Relaxed surfaces of CaAl2S4 (Imma)

Miller indices refer to the conventional cell with roughly a = 7.3 Å, b = 7.5 Å, c = 10.3 Å. A slab's termination, or an adsorbate's site, needn't be the most stable one. Unless it was free, the lattice is the bulk crystal's, which may come from another functional.

A (001) slab (16 Al, 8 Ca and 32 S atoms), relaxed in r2SCAN with the first 16 atoms held:
56
Lattice="7.5464 0 0 0 14.5566 0 0 0 25.423" pbc="T T F"
Al 1.887 0 11.253
Al 1.887 7.278 11.253
S 1.887 1.935 12.607
S 1.887 5.344 12.607
S 1.887 9.213 12.607
S 1.887 12.622 12.607
Al 0 3.639 12.711
Al 3.773 3.639 12.711
Al 0 10.917 12.711
Al 3.773 10.917 12.711
S 5.66 1.935 12.816
S 5.66 5.344 12.816
S 5.66 9.213 12.816
S 5.66 12.622 12.816
Al 5.66 0 14.17
Al 5.66 7.278 14.17
S 1.883 1.96 7.327
S 1.883 5.318 7.327
S 1.883 9.238 7.327
S 1.883 12.597 7.327
Al 1.883 0 8.285
Al 1.883 7.278 8.285
Al 1.884 3.639 8.805
Al 1.884 10.917 8.805
S 0.161 0 9.874
S 3.61 0 9.871
S 0.161 7.278 9.874
S 3.61 7.278 9.871
Ca 5.658 1.811 10.025
Ca 5.658 5.467 10.025
Ca 5.658 9.089 10.025
Ca 5.658 12.745 10.025
S 0.051 3.639 10.27
S 3.719 3.639 10.269
S 0.051 10.917 10.27
S 3.719 10.917 10.269
S 3.824 3.639 15.153
S 7.493 3.639 15.154
S 3.824 10.917 15.153
S 7.493 10.917 15.154
Ca 1.885 1.811 15.398
Ca 1.885 5.467 15.398
Ca 1.885 9.089 15.398
Ca 1.885 12.745 15.398
S 3.934 0 15.549
S 3.934 7.278 15.549
S 7.383 0 15.552
S 7.383 7.278 15.552
Al 5.657 3.639 16.618
Al 5.657 10.917 16.618
Al 5.657 0 17.138
Al 5.657 7.278 17.138
S 5.656 1.96 18.096
S 5.656 5.318 18.096
S 5.656 9.238 18.096
S 5.656 12.597 18.096

A (001) slab (8 Al, 4 Ca and 16 S atoms), relaxed in r2SCAN with the first 13 atoms held:
28
Lattice="7.2783 0 0 0 7.5464 0 0 0 24.0689" pbc="T T F"
S 0 0.07 10.029
S 0 3.703 10.029
Ca 1.82 5.66 10.215
Ca 5.459 5.66 10.215
S 3.639 0.07 10.401
S 3.639 3.703 10.401
Al 0 1.887 11.357
S 1.935 1.887 12.711
S 5.344 1.887 12.711
Al 3.639 0 12.816
Al 3.639 3.773 12.816
S 1.935 5.66 12.921
S 5.344 5.66 12.921
S 1.35 5.66 7.376
S 5.928 5.66 7.376
S 1.69 1.887 7.484
S 5.588 1.887 7.484
Al 0 0.152 7.798
Al 0 3.621 7.798
Al 3.639 1.887 8.969
Al 0 5.66 14.356
S 3.639 0.043 15.211
S 3.639 3.73 15.211
Ca 1.667 1.887 15.433
Ca 5.611 1.887 15.433
S 0 3.946 15.752
S 0 7.374 15.752
Al 3.639 5.66 16.305

A (110) slab (16 Al, 8 Ca and 32 S atoms), relaxed in r2SCAN with the first 26 atoms held:
56
Lattice="7.3848 0 0 -0.1151 14.7692 0 0 0 25.4975" pbc="T T F"
Al 1.87 5.472 11.439
Ca 5.563 5.472 11.439
S 3.536 7.221 11.391
S 0.14 7.336 11.356
Al 1.813 12.856 11.439
Ca 5.505 12.856 11.439
S 3.478 14.606 11.391
S 0.083 14.72 11.356
S 3.601 3.608 11.522
S 0.205 3.722 11.487
S 3.543 10.992 11.522
S 0.148 11.107 11.487
Al 0.198 1.858 12.749
Al 0.14 9.243 12.749
S 2.062 1.88 14.01
S 1.921 5.274 13.976
S 2.004 9.265 14.01
S 1.863 12.659 13.976
S 5.676 1.843 14.141
Al 3.798 3.559 14.058
S 5.535 5.238 14.107
Ca 3.769 7.251 14.058
S 5.618 9.228 14.141
Al 3.741 10.943 14.058
S 5.477 12.622 14.107
Ca 3.712 14.636 14.058
S 1.238 9.075 8.2
S 4.532 9.32 8.497
S 1.662 1.505 8.597
S 5.861 6.098 8.568
S 5.79 13.421 8.588
Ca 0.085 3.687 8.69
Ca 6.934 11.094 8.689
S 5.398 2.032 8.914
S 2.053 5.759 8.936
S 1.963 12.468 9.04
Al 0.346 7.314 9.108
Al 7.024 0.415 9.195
Al 3.953 7.276 9.171
Al 2.794 10.463 9.42
Al 3.455 1.659 10.071
Al 0.286 4.758 15.438
Al -0.02 12.556 15.396
Al 6.159 1.169 16.296
Al 5.319 9.666 16.366
S 3.547 10.946 16.401
S 3.72 4.026 16.466
Al 5.186 5.713 16.485
S 0.292 14.427 16.598
Ca 1.655 8.909 16.689
S 7.315 6.438 16.847
S 4.308 0.223 16.89
Ca 2.191 1.747 16.88
S 7.195 3.138 16.937
S 4.185 7.677 16.945
S 7.147 10.825 16.97

A (211) slab (16 Al, 8 Ca and 32 S atoms), relaxed in r2SCAN with the first 22 atoms held:
56
Lattice="7.3848 0 0 -3.4716 12.3741 0 0 0 27.4222" pbc="T T F"
Al 0 0 11.445
Ca 3.692 0 11.445
Ca 1.957 6.187 11.445
Al -1.799 8.546 11.788
S -1.806 10.769 12.142
S 2.183 10.65 12.159
S 0.191 4.342 12.254
S 3.805 4.431 12.357
Al 1.928 2.842 13.008
S 0.05 1.253 13.659
S 3.664 1.342 13.763
S 2.19 7.289 13.875
S -1.799 7.408 13.857
Al 2.183 9.512 14.228
Ca 0.163 5.684 14.571
Al 3.856 5.684 14.571
Ca -1.572 11.871 14.571
Al 5.528 1.856 14.915
S 2.126 3.96 15.285
S 5.521 4.078 15.268
S 4.047 10.026 15.38
S 0.276 10.115 15.483
S 0.613 2.122 7.173
S -1.241 8.17 7.326
S 2.302 8.493 7.739
Ca 6.015 0.642 7.93
Ca 4.17 6.452 8.245
Al 0.567 7.272 8.367
S 1.673 5.311 8.736
Al -1.155 9.824 8.89
S 0.628 11.178 8.917
Al 0.564 3.263 8.997
S 5.852 4.41 9.167
S 4.226 11.092 9.159
Al 2.437 9.696 9.752
S 3.865 7.936 10.543
S 0.047 8.26 10.467
S 5.782 1.455 10.556
S 1.685 1.84 10.743
Al 5.664 3.663 11.256
Al -1.569 8.637 16.219
S 5.586 0.491 16.593
S 3.982 6.832 16.72
S 0.038 6.895 16.969
S 2.13 0.421 17.169
Al 2.024 7.82 17.236
Al 1.927 2.632 17.386
Ca 5.693 4.987 17.937
Al 0.344 11.05 18.006
Ca 3.865 11.381 18.152
S -1.444 9.629 18.317
Al 5.28 1.725 18.448
S -0.058 2.925 18.591
S 2.03 9.429 18.628
S 3.677 3.327 18.652
S 1.396 12.314 19.687
